Relaxed structures: La2Rh3Ni

In La2Rh3Ni, one Rh atom in 12 was replaced by Co, Ag or Au. All runs used one cell of 24 atoms, in which the atoms and the lattice relaxed.

La2Rh3Ni (R-3m), relaxed in HISS:
{"group": "R-3m", "cell": {"a": 5.455, "c": 12.412}, "sites": [["La", "6c", 0, 0, 0.3709], ["Ni", "3a", 0, 0, 0], ["Rh", "9d", 0, 0.5, 0.5]]}

La2Rh3Ni (R-3m), relaxed in HSE06:
{"group": "R-3m", "cell": {"a": 5.457, "c": 12.449}, "sites": [["La", "6c", 0, 0, 0.3715], ["Ni", "3a", 0, 0, 0], ["Rh", "9d", 0, 0.5, 0.5]]}

Co substituting for Rh in La2Rh3Ni (R-3m), 1 in 12, relaxed in r2SCAN:
{"group": "C2/m", "cell": {"a": 10.405, "b": 10.959, "c": 7.522, "beta": 93.1}, "sites": [["Co", "2a", 0, 0, 0], ["La", "4i", 0.1223, 0, 0.3715], ["La", "4i", 0.1235, 0.5, 0.3699], ["La", "8j", 0.1276, 0.2495, 0.1282], ["Ni", "4h", 0, 0.2499, 0.5], ["Ni", "4i", 0.2438, 0, 0.0056], ["Rh", "2b", 0, 0.5, 0], ["Rh", "4f", 0.25, 0.25, 0.5], ["Rh", "8j", 0.1194, 0.1244, 0.757], ["Rh", "8j", 0.1249, 0.3753, 0.7494]]}

Co substituting for Rh in La2Rh3Ni (R-3m), 1 in 12, relaxed in PBEsol:
{"group": "C2/m", "cell": {"a": 10.332, "b": 10.819, "c": 7.451, "beta": 92.7}, "sites": [["Co", "2a", 0, 0, 0], ["La", "4i", 0.1232, 0, 0.3727], ["La", "4i", 0.1246, 0.5, 0.3713], ["La", "8j", 0.1268, 0.2496, 0.1271], ["Ni", "4h", 0, 0.2498, 0.5], ["Ni", "4i", 0.2445, 0, 0.0048], ["Rh", "2b", 0, 0.5, 0], ["Rh", "4f", 0.25, 0.25, 0.5], ["Rh", "8j", 0.12, 0.1244, 0.7564], ["Rh", "8j", 0.1249, 0.3752, 0.7495]]}

Co substituting for Rh in La2Rh3Ni (R-3m), 1 in 12, relaxed in HISS:
{"group": "C2/m", "cell": {"a": 10.322, "b": 10.951, "c": 7.506, "beta": 93.44}, "sites": [["Co", "2a", 0, 0, 0], ["La", "4i", 0.12, 0, 0.369], ["La", "4i", 0.1218, 0.5, 0.3692], ["La", "8j", 0.129, 0.2503, 0.1299], ["Ni", "4h", 0, 0.2506, 0.5], ["Ni", "4i", 0.2443, 0, 0.0053], ["Rh", "2b", 0, 0.5, 0], ["Rh", "4f", 0.25, 0.25, 0.5], ["Rh", "8j", 0.1186, 0.1253, 0.7569], ["Rh", "8j", 0.1254, 0.3756, 0.7497]]}

Co substituting for Rh in La2Rh3Ni (R-3m), 1 in 12, relaxed in HSE06:
{"group": "C2/m", "cell": {"a": 10.356, "b": 10.93, "c": 7.506, "beta": 93.29}, "sites": [["Co", "2a", 0, 0, 0], ["La", "4i", 0.1213, 0, 0.3713], ["La", "4i", 0.1224, 0.5, 0.3692], ["La", "8j", 0.1284, 0.2495, 0.1289], ["Ni", "4h", 0, 0.2501, 0.5], ["Ni", "4i", 0.2436, 0, 0.0063], ["Rh", "2b", 0, 0.5, 0], ["Rh", "4f", 0.25, 0.25, 0.5], ["Rh", "8j", 0.1187, 0.1248, 0.7571], ["Rh", "8j", 0.1252, 0.3753, 0.7495]]}

Ag substituting for Rh in La2Rh3Ni (R-3m), 1 in 12, relaxed in r2SCAN:
{"group": "C2/m", "cell": {"a": 10.432, "b": 11.011, "c": 7.63, "beta": 93.29}, "sites": [["Ag", "2a", 0, 0, 0], ["La", "4i", 0.1177, 0.5, 0.3733], ["La", "4i", 0.1255, 0, 0.3822], ["La", "8j", 0.1296, 0.2544, 0.1318], ["Ni", "4h", 0, 0.252, 0.5], ["Ni", "4i", 0.2469, 0.5, 0.0041], ["Rh", "2b", 0, 0.5, 0], ["Rh", "4f", 0.25, 0.25, 0.5], ["Rh", "8j", 0.1252, 0.1256, 0.7472], ["Rh", "8j", 0.1264, 0.3753, 0.7511]]}

Ag substituting for Rh in La2Rh3Ni (R-3m), 1 in 12, relaxed in PBEsol:
{"group": "C2/m", "cell": {"a": 10.364, "b": 10.871, "c": 7.545, "beta": 92.85}, "sites": [["Ag", "2a", 0, 0, 0], ["La", "4i", 0.1195, 0.5, 0.3751], ["La", "4i", 0.126, 0, 0.3819], ["La", "8j", 0.1283, 0.2545, 0.1303], ["Ni", "4h", 0, 0.2519, 0.5], ["Ni", "4i", 0.247, 0.5, 0.0036], ["Rh", "2b", 0, 0.5, 0], ["Rh", "4f", 0.25, 0.25, 0.5], ["Rh", "8j", 0.1254, 0.1257, 0.7475], ["Rh", "8j", 0.1262, 0.3753, 0.7509]]}

Ag substituting for Rh in La2Rh3Ni (R-3m), 1 in 12, relaxed in HISS:
{"group": "C2/m", "cell": {"a": 10.372, "b": 10.983, "c": 7.608, "beta": 93.45}, "sites": [["Ag", "2a", 0, 0, 0], ["La", "4i", 0.1163, 0.5, 0.3711], ["La", "4i", 0.1252, 0, 0.3819], ["La", "8j", 0.1309, 0.2545, 0.1332], ["Ni", "4h", 0, 0.2524, 0.5], ["Ni", "4i", 0.2478, 0.5, 0.003], ["Rh", "2b", 0, 0.5, 0], ["Rh", "4f", 0.25, 0.25, 0.5], ["Rh", "8j", 0.1248, 0.1259, 0.7469], ["Rh", "8j", 0.1267, 0.3753, 0.7512]]}

Ag substituting for Rh in La2Rh3Ni (R-3m), 1 in 12, relaxed in HSE06:
{"group": "C2/m", "cell": {"a": 10.397, "b": 10.985, "c": 7.612, "beta": 93.36}, "sites": [["Ag", "2a", 0, 0, 0], ["La", "4i", 0.1169, 0.5, 0.3722], ["La", "4i", 0.1254, 0, 0.3822], ["La", "8j", 0.1303, 0.2545, 0.1325], ["Ni", "4h", 0, 0.2523, 0.5], ["Ni", "4i", 0.2474, 0.5, 0.0034], ["Rh", "2b", 0, 0.5, 0], ["Rh", "4f", 0.25, 0.25, 0.5], ["Rh", "8j", 0.1251, 0.1258, 0.7468], ["Rh", "8j", 0.1265, 0.3753, 0.7512]]}

Au substituting for Rh in La2Rh3Ni (R-3m), 1 in 12, relaxed in r2SCAN:
{"group": "C2/m", "cell": {"a": 10.432, "b": 11.007, "c": 7.634, "beta": 93.3}, "sites": [["Au", "2a", 0, 0, 0], ["La", "4i", 0.1179, 0.5, 0.3726], ["La", "4i", 0.1261, 0, 0.3821], ["La", "8j", 0.1294, 0.2541, 0.1319], ["Ni", "4h", 0, 0.2518, 0.5], ["Ni", "4i", 0.2476, 0.5, 0.0028], ["Rh", "2b", 0, 0.5, 0], ["Rh", "4f", 0.25, 0.25, 0.5], ["Rh", "8j", 0.1251, 0.1257, 0.7473], ["Rh", "8j", 0.1262, 0.3752, 0.7508]]}

Au substituting for Rh in La2Rh3Ni (R-3m), 1 in 12, relaxed in PBEsol:
{"group": "C2/m", "cell": {"a": 10.366, "b": 10.869, "c": 7.551, "beta": 92.87}, "sites": [["Au", "2a", 0, 0, 0], ["La", "4i", 0.1197, 0.5, 0.3744], ["La", "4i", 0.1265, 0, 0.3818], ["La", "8j", 0.1282, 0.2543, 0.1303], ["Ni", "4h", 0, 0.2517, 0.5], ["Ni", "4i", 0.2476, 0.5, 0.0024], ["Rh", "2b", 0, 0.5, 0], ["Rh", "4f", 0.25, 0.25, 0.5], ["Rh", "8j", 0.1252, 0.1258, 0.7475], ["Rh", "8j", 0.126, 0.3753, 0.7506]]}

Au substituting for Rh in La2Rh3Ni (R-3m), 1 in 12, relaxed in HISS:
{"group": "C2/m", "cell": {"a": 10.369, "b": 10.98, "c": 7.608, "beta": 93.46}, "sites": [["Au", "2a", 0, 0, 0], ["La", "4i", 0.1166, 0.5, 0.3705], ["La", "4i", 0.1258, 0, 0.3816], ["La", "8j", 0.1305, 0.254, 0.1333], ["Ni", "4h", 0, 0.2519, 0.5], ["Ni", "4i", 0.2482, 0.5, 0.002], ["Rh", "2b", 0, 0.5, 0], ["Rh", "4f", 0.25, 0.25, 0.5], ["Rh", "8j", 0.1248, 0.1258, 0.7474], ["Rh", "8j", 0.1261, 0.3752, 0.7507]]}

Au substituting for Rh in La2Rh3Ni (R-3m), 1 in 12, relaxed in HSE06:
{"group": "C2/m", "cell": {"a": 10.394, "b": 10.981, "c": 7.613, "beta": 93.36}, "sites": [["Au", "2a", 0, 0, 0], ["La", "4i", 0.1172, 0.5, 0.3715], ["La", "4i", 0.126, 0, 0.3819], ["La", "8j", 0.13, 0.2541, 0.1326], ["Ni", "4h", 0, 0.2519, 0.5], ["Ni", "4i", 0.2479, 0.5, 0.0023], ["Rh", "2b", 0, 0.5, 0], ["Rh", "4f", 0.25, 0.25, 0.5], ["Rh", "8j", 0.1249, 0.1258, 0.7472], ["Rh", "8j", 0.1261, 0.3752, 0.7508]]}
